Relaxed surfaces of CuVO3 (R-3)

Miller indices refer to the conventional cell with roughly a = 5.0 Å, c = 14.3 Å. A slab's termination, or an adsorbate's site, needn't be the most stable one. Unless it was free, the lattice is the bulk crystal's, which may come from another functional.

A (0001) slab with H2O added as an adsorbate (12 Cu, 2 H, 37 O and 12 V atoms), relaxed in r2SCAN with the first 30 atoms held:
63
Lattice="0 8.5367 0 -7.393 4.2684 0 0 0 23.2253" pbc="T T F"
Cu 0 0 6.536
Cu -2.464 4.268 6.536
Cu -4.929 8.537 6.536
O -1.571 2.669 6.954
O -4.297 4.294 6.954
O -6.454 5.842 6.954
O -1.526 5.842 6.954
O -4.035 6.937 6.954
O -6.761 8.563 6.954
O -1.832 8.563 6.954
O -3.99 10.111 6.954
O -6.499 11.205 6.954
V -4.929 2.846 7.709
V 0 2.846 7.709
V -2.464 7.114 7.709
V -2.464 1.423 8.302
V -4.929 5.691 8.302
V 0 5.691 8.302
O -0.875 1.572 9.09
O -3.388 2.725 9.09
O -5.594 4.24 9.09
O -0.666 4.24 9.09
O -3.339 5.84 9.09
O -5.852 6.993 9.09
O -0.924 6.993 9.09
O -3.13 8.509 9.09
O -5.804 10.108 9.09
Cu 0 0 10.02
Cu -2.464 4.268 10.02
Cu -4.929 8.537 10.02
Cu -4.929 2.846 10.711
Cu -7.387 7.122 10.709
Cu -2.471 7.107 10.708
O -1.803 2.874 11.626
O -3.998 4.39 11.635
O -6.516 5.541 11.63
O -1.587 5.545 11.648
O -1.544 8.659 11.623
O -4.063 9.797 11.619
O -6.732 11.405 11.621
O -4.263 7.124 11.653
O -6.469 8.655 11.665
V -4.933 5.674 12.433
V -0.003 5.709 12.435
V -2.482 9.952 12.413
V -0.001 0.003 13.005
V -2.467 4.223 13.007
V -4.938 8.544 13.023
O -3.132 2.796 13.737
O -5.831 4.41 13.736
O -0.943 1.265 13.766
O -0.911 4.428 13.785
O -3.43 5.484 13.837
O -5.551 7.086 13.791
O -0.625 7.078 13.769
O -3.351 8.701 13.754
O -5.83 9.846 13.78
Cu -2.471 7.082 14.131
Cu -7.386 7.106 14.168
Cu -4.972 11.326 14.537
H -4.077 4.753 15.447
O -4.331 4.023 16.052
H -3.494 3.698 16.404

A (0001) slab with NH3 added as an adsorbate (12 Cu, 3 H, 1 N, 36 O and 12 V atoms), relaxed in r2SCAN with the first 30 atoms held:
64
Lattice="0 8.5367 0 -7.393 4.2684 0 0 0 23.2253" pbc="T T F"
Cu 0 0 6.536
Cu -2.464 4.268 6.536
Cu -4.929 8.537 6.536
O -1.571 2.669 6.954
O -4.297 4.294 6.954
O -6.454 5.842 6.954
O -1.526 5.842 6.954
O -4.035 6.937 6.954
O -6.761 8.563 6.954
O -1.832 8.563 6.954
O -3.99 10.111 6.954
O -6.499 11.205 6.954
V -4.929 2.846 7.709
V 0 2.846 7.709
V -2.464 7.114 7.709
V -2.464 1.423 8.302
V -4.929 5.691 8.302
V 0 5.691 8.302
O -0.875 1.572 9.09
O -3.388 2.725 9.09
O -5.594 4.24 9.09
O -0.666 4.24 9.09
O -3.339 5.84 9.09
O -5.852 6.993 9.09
O -0.924 6.993 9.09
O -3.13 8.509 9.09
O -5.804 10.108 9.09
Cu 0 0 10.02
Cu -2.464 4.268 10.02
Cu -4.929 8.537 10.02
Cu -0.001 2.845 10.711
Cu -4.928 2.852 10.705
Cu -2.46 7.103 10.712
O -1.806 2.885 11.62
O -6.526 5.532 11.631
O -4.265 7.136 11.631
O -6.467 8.661 11.618
O -1.539 8.66 11.631
O -4.048 9.812 11.622
O -6.723 11.398 11.641
O -4.02 4.396 11.65
O -1.59 5.54 11.669
V -2.465 1.442 12.415
V -4.948 5.694 12.433
V -7.369 9.953 12.433
V -0.04 0.034 13.014
V -2.451 4.269 13.024
V -4.93 8.521 13.003
O -0.933 1.316 13.747
O -5.594 7.108 13.735
O -3.111 2.817 13.757
O -0.879 4.378 13.778
O -5.853 4.484 13.817
O -3.411 5.526 13.796
O -0.63 7.107 13.782
O -3.367 8.718 13.769
O -5.886 9.793 13.775
Cu -2.469 7.108 14.137
Cu -4.956 11.391 14.114
Cu -0.05 2.941 14.634
H -6.239 5.419 15.617
N -6.719 6.152 16.145
H -6.029 6.628 16.713
H -0.001 1.446 16.759

A (0001) slab (12 Cu, 36 O and 12 V atoms), relaxed in r2SCAN with the first 30 atoms held:
60
Lattice="0 8.5367 0 -7.393 4.2684 0 0 0 23.2253" pbc="T T F"
Cu 0 0 6.536
Cu -2.464 4.268 6.536
Cu -4.929 8.537 6.536
O -1.571 2.669 6.954
O -4.297 4.294 6.954
O -6.454 5.842 6.954
O -1.526 5.842 6.954
O -4.035 6.937 6.954
O -6.761 8.563 6.954
O -1.832 8.563 6.954
O -3.99 10.111 6.954
O -6.499 11.205 6.954
V -4.929 2.846 7.709
V 0 2.846 7.709
V -2.464 7.114 7.709
V -2.464 1.423 8.302
V -4.929 5.691 8.302
V 0 5.691 8.302
O -0.875 1.572 9.09
O -3.388 2.725 9.09
O -5.594 4.24 9.09
O -0.666 4.24 9.09
O -3.339 5.84 9.09
O -5.852 6.993 9.09
O -0.924 6.993 9.09
O -3.13 8.509 9.09
O -5.804 10.108 9.09
Cu 0 0 10.02
Cu -2.464 4.268 10.02
Cu -4.929 8.537 10.02
Cu -4.929 2.847 10.707
Cu 0 2.846 10.704
Cu -2.465 7.115 10.707
O -1.798 2.875 11.635
O -4.006 4.391 11.635
O -6.52 5.544 11.635
O -1.59 5.542 11.638
O -4.264 7.144 11.638
O -6.47 8.657 11.635
O -1.54 8.659 11.638
O -4.053 9.812 11.635
O -6.728 11.409 11.635
V -2.466 1.427 12.424
V -4.931 5.69 12.425
V -7.39 9.96 12.424
V -0.004 0.003 13.017
V -2.463 4.273 13.017
V -4.928 8.533 13.017
O -0.939 1.274 13.774
O -3.097 2.821 13.769
O -5.823 4.446 13.769
O -0.894 4.447 13.773
O -3.404 5.541 13.773
O -5.561 7.088 13.774
O -0.631 7.09 13.772
O -3.359 8.715 13.772
O -5.867 9.809 13.769
Cu -4.929 2.847 14.189
Cu -0.001 2.848 14.192
Cu -2.464 7.115 14.19

A (0001) slab (12 Cu, 36 O and 12 V atoms), relaxed in HSE06+D4 with the first 30 atoms held:
60
Lattice="0 8.5367 0 -7.393 4.2684 0 0 0 23.2253" pbc="T T F"
Cu 0 0 6.536
Cu -2.464 4.268 6.536
Cu -4.929 8.537 6.536
O -1.571 2.669 6.954
O -4.297 4.294 6.954
O -6.454 5.842 6.954
O -1.526 5.842 6.954
O -4.035 6.937 6.954
O -6.761 8.563 6.954
O -1.832 8.563 6.954
O -3.99 10.111 6.954
O -6.499 11.205 6.954
V -4.929 2.846 7.709
V 0 2.846 7.709
V -2.464 7.114 7.709
V -2.464 1.423 8.302
V -4.929 5.691 8.302
V 0 5.691 8.302
O -0.875 1.572 9.09
O -3.388 2.725 9.09
O -5.594 4.24 9.09
O -0.666 4.24 9.09
O -3.339 5.84 9.09
O -5.852 6.993 9.09
O -0.924 6.993 9.09
O -3.13 8.509 9.09
O -5.804 10.108 9.09
Cu 0 0 10.02
Cu -2.464 4.268 10.02
Cu -4.929 8.537 10.02
Cu -4.929 2.846 10.784
Cu 0 2.846 10.784
Cu -2.464 7.114 10.784
O -1.83 2.856 11.747
O -4.005 4.425 11.747
O -6.487 5.524 11.747
O -1.558 5.524 11.747
O -4.295 7.124 11.747
O -6.469 8.694 11.747
O -1.54 8.694 11.747
O -4.022 9.792 11.747
O -6.759 11.393 11.747
V -2.464 1.423 12.487
V -4.929 5.691 12.487
V 0 5.691 12.487
V 0 0 13.126
V -2.464 4.268 13.126
V -4.929 8.537 13.126
O -0.943 1.238 13.852
O -3.065 2.832 13.852
O -5.849 4.466 13.852
O -0.92 4.466 13.852
O -3.408 5.507 13.852
O -5.529 7.101 13.852
O -0.601 7.101 13.852
O -3.385 8.735 13.852
O -5.872 9.775 13.852
Cu -4.929 2.846 14.33
Cu 0 2.846 14.33
Cu -2.464 7.114 14.33

A (0001) slab with H2O added as an adsorbate (12 Cu, 2 H, 37 O and 12 V atoms), relaxed in HSE06+D4 with the first 30 atoms held:
63
Lattice="0 8.5367 0 -7.393 4.2684 0 0 0 23.2253" pbc="T T F"
Cu 0 0 6.536
Cu -2.464 4.268 6.536
Cu -4.929 8.537 6.536
O -1.571 2.669 6.954
O -4.297 4.294 6.954
O -6.454 5.842 6.954
O -1.526 5.842 6.954
O -4.035 6.937 6.954
O -6.761 8.563 6.954
O -1.832 8.563 6.954
O -3.99 10.111 6.954
O -6.499 11.205 6.954
V -4.929 2.846 7.709
V 0 2.846 7.709
V -2.464 7.114 7.709
V -2.464 1.423 8.302
V -4.929 5.691 8.302
V 0 5.691 8.302
O -0.875 1.572 9.09
O -3.388 2.725 9.09
O -5.594 4.24 9.09
O -0.666 4.24 9.09
O -3.339 5.84 9.09
O -5.852 6.993 9.09
O -0.924 6.993 9.09
O -3.13 8.509 9.09
O -5.804 10.108 9.09
Cu 0 0 10.02
Cu -2.464 4.268 10.02
Cu -4.929 8.537 10.02
Cu -4.952 11.388 10.687
Cu 0 2.846 10.8
Cu -2.455 7.136 10.864
O -4.068 4.428 11.62
O -4 9.852 11.62
O -6.73 11.329 11.664
O -1.822 2.905 11.778
O -6.554 5.513 11.805
O -1.521 5.51 11.805
O -4.347 7.108 11.8
O -6.437 8.657 11.81
O -1.536 8.752 11.872
V -4.918 5.574 12.482
V -7.323 10.029 12.516
V -2.598 10.014 12.492
V -2.342 4.251 13.128
V -5.029 8.387 13.146
V -0.048 0.14 13.197
O -3.069 2.786 13.825
O -5.796 4.453 13.816
O -3.401 5.472 13.784
O -0.575 7.132 13.83
O -3.45 8.737 13.802
O -5.94 9.745 13.91
O -0.942 4.408 13.967
O -5.581 7.093 13.98
O -0.837 1.279 14.1
Cu -2.468 7.119 14.21
Cu -4.931 11.341 14.289
Cu -0.1 2.778 14.972
H -6.53 9.102 15.535
O -6.774 8.461 16.237
H -5.941 8.193 16.632

A (0001) slab with NH3 added as an adsorbate (12 Cu, 3 H, 1 N, 36 O and 12 V atoms), relaxed in HSE06+D4 with the first 30 atoms held:
64
Lattice="0 8.5367 0 -7.393 4.2684 0 0 0 23.2253" pbc="T T F"
Cu 0 0 6.536
Cu -2.464 4.268 6.536
Cu -4.929 8.537 6.536
O -1.571 2.669 6.954
O -4.297 4.294 6.954
O -6.454 5.842 6.954
O -1.526 5.842 6.954
O -4.035 6.937 6.954
O -6.761 8.563 6.954
O -1.832 8.563 6.954
O -3.99 10.111 6.954
O -6.499 11.205 6.954
V -4.929 2.846 7.709
V 0 2.846 7.709
V -2.464 7.114 7.709
V -2.464 1.423 8.302
V -4.929 5.691 8.302
V 0 5.691 8.302
O -0.875 1.572 9.09
O -3.388 2.725 9.09
O -5.594 4.24 9.09
O -0.666 4.24 9.09
O -3.339 5.84 9.09
O -5.852 6.993 9.09
O -0.924 6.993 9.09
O -3.13 8.509 9.09
O -5.804 10.108 9.09
Cu 0 0 10.02
Cu -2.464 4.268 10.02
Cu -4.929 8.537 10.02
Cu -4.912 2.853 10.681
Cu -0.003 2.837 10.797
Cu -2.45 7.087 10.871
O -3.983 9.84 11.609
O -6.715 11.323 11.61
O -4.073 4.418 11.654
O -1.805 2.91 11.81
O -6.539 5.503 11.806
O -4.328 7.085 11.809
O -6.427 8.645 11.782
O -1.529 8.738 11.806
O -1.505 5.477 11.877
V -4.906 5.573 12.51
V -7.274 10.041 12.493
V -2.575 9.995 12.481
V -5.017 8.412 13.13
V -0.073 0.162 13.157
V -2.314 4.222 13.197
O -3.105 2.78 13.819
O -3.393 5.452 13.826
O -0.561 7.144 13.797
O -3.425 8.736 13.781
O -5.919 9.783 13.831
O -5.832 4.52 13.891
O -0.914 1.278 13.994
O -5.573 7.136 13.978
O -0.94 4.332 14.11
Cu -2.456 7.102 14.173
Cu -4.967 11.385 14.268
Cu -0.065 2.999 15.092
H -6.13 5.431 15.728
N -6.609 6.061 16.376
H -7.231 5.511 16.954
H -5.911 6.484 16.972
